Relaxed surfaces of Ni3RhPt2 (Cmmm)

Miller indices refer to the conventional cell with roughly a = 3.8 Å, b = 11.4 Å, c = 3.6 Å. A slab's termination, or an adsorbate's site, needn't be the most stable one. Unless it was free, the lattice is the bulk crystal's, which may come from another functional.

A (131) slab (12 Ni, 8 Pt and 4 Rh atoms, net moment 18.6 μB), relaxed in r2SCAN:
24
Lattice="5.2111 0 0 1.0553 6.9136 0 0 0 20.8093" pbc="T T F"
Pt 4.005 0.825 7.179
Ni 1.423 0.872 7.228
Pt 2.621 3.167 7.188
Ni 5.244 3.179 7.231
Rh 1.234 5.457 7.212
Ni 3.885 5.45 7.228
Ni 2.762 1.688 9.308
Ni 1.379 3.976 9.286
Ni 5.209 6.268 9.287
Pt 5.365 1.687 9.387
Rh 3.973 3.973 9.363
Pt 2.589 6.256 9.36
Pt 2.952 0.236 11.449
Rh 1.568 2.519 11.446
Pt 5.387 4.805 11.422
Ni 0.332 0.224 11.522
Ni 4.162 2.516 11.524
Ni 2.779 4.804 11.501
Ni 1.656 1.042 13.581
Rh 4.307 1.035 13.597
Pt 2.92 3.325 13.621
Ni 5.508 3.313 13.578
Ni 4.118 5.62 13.582
Pt 1.536 5.667 13.631

A (131) slab with O added as an adsorbate (24 Ni, 1 O, 16 Pt and 8 Rh atoms, net moment 36.8 μB), relaxed in r2SCAN with the first 24 atoms held:
49
Lattice="-4.1557 6.9136 0 -6.2664 -6.9136 0 0 0 20.8093" pbc="T T F"
Pt -3.645 -3.746 5.938
Pt -6.417 0.825 5.929
Pt -1.206 0.825 5.929
Pt -2.59 3.167 5.938
Ni -6.234 -3.735 5.981
Ni -7.593 -1.463 5.978
Rh -5.032 -1.456 5.962
Ni -2.382 -1.463 5.978
Ni -8.999 0.872 5.978
Ni -3.788 0.872 5.978
Ni -5.178 3.179 5.981
Rh -3.977 5.457 5.962
Ni -4.888 -2.938 8.036
Ni -6.268 -0.646 8.037
Ni -1.057 -0.646 8.037
Ni -3.832 3.976 8.036
Pt -6.112 -5.226 8.137
Rh -7.505 -2.94 8.113
Pt -8.888 -0.658 8.11
Pt -3.677 -0.658 8.11
Ni -7.66 1.688 8.058
Pt -5.057 1.687 8.137
Ni -2.449 1.688 8.058
Rh -6.449 3.973 8.113
Rh -4.688 -4.399 10.189
Ni -8.699 -2.102 10.239
Pt -6.086 -2.105 10.165
Ni -3.485 -2.109 10.24
Pt -7.459 0.242 10.195
Pt -2.279 0.238 10.231
Rh -3.647 2.521 10.189
Pt -5.044 4.79 10.201
Ni -7.307 -4.402 10.26
Ni -10.088 0.226 10.269
Ni -4.876 0.228 10.269
Ni -6.256 2.511 10.259
Ni -5.931 -3.614 12.323
Ni -7.35 -1.235 12.323
Ni -8.731 1.042 12.322
Rh -0.886 1.051 12.343
Pt -2.211 3.379 12.341
Pt -3.357 -3.57 12.356
Pt -4.719 -1.278 12.366
Ni -2.129 -1.28 12.351
Rh -6.124 1.023 12.393
Ni -3.469 1.036 12.405
Ni -4.86 3.378 12.412
Pt -3.658 5.684 12.374
O -4.711 1.885 13.462

A (131) slab with O added as an adsorbate (24 Ni, 1 O, 16 Pt and 8 Rh atoms, net moment 36.7 μB), relaxed in r2SCAN with the first 24 atoms held:
49
Lattice="-4.1557 6.9136 0 -6.2664 -6.9136 0 0 0 20.8093" pbc="T T F"
Pt -3.645 -3.746 5.938
Pt -6.417 0.825 5.929
Pt -1.206 0.825 5.929
Pt -2.59 3.167 5.938
Ni -6.234 -3.735 5.981
Ni -7.593 -1.463 5.978
Rh -5.032 -1.456 5.962
Ni -2.382 -1.463 5.978
Ni -8.999 0.872 5.978
Ni -3.788 0.872 5.978
Ni -5.178 3.179 5.981
Rh -3.977 5.457 5.962
Ni -4.888 -2.938 8.036
Ni -6.268 -0.646 8.037
Ni -1.057 -0.646 8.037
Ni -3.832 3.976 8.036
Pt -6.112 -5.226 8.137
Rh -7.505 -2.94 8.113
Pt -8.888 -0.658 8.11
Pt -3.677 -0.658 8.11
Ni -7.66 1.688 8.058
Pt -5.057 1.687 8.137
Ni -2.449 1.688 8.058
Rh -6.449 3.973 8.113
Rh -4.709 -4.414 10.216
Ni -8.706 -2.118 10.238
Pt -6.11 -2.11 10.192
Ni -3.496 -2.116 10.24
Pt -7.477 0.231 10.186
Pt -2.26 0.233 10.193
Rh -3.655 2.509 10.196
Pt -5.04 4.798 10.162
Ni -7.32 -4.402 10.261
Ni -10.09 0.218 10.267
Ni -4.883 0.223 10.27
Ni -6.271 2.505 10.264
Ni -5.964 -3.6 12.347
Ni -2.146 -1.272 12.33
Ni -3.545 1.04 12.324
Rh -0.893 1.036 12.337
Ni -4.906 3.293 12.321
Pt -3.335 -3.555 12.351
Ni -7.364 -1.317 12.407
Pt -4.693 -1.26 12.36
Ni -8.792 1.047 12.405
Rh -6.077 1.057 12.397
Pt -2.282 3.316 12.361
Pt -3.723 5.624 12.354
O -7.5 0.205 13.441
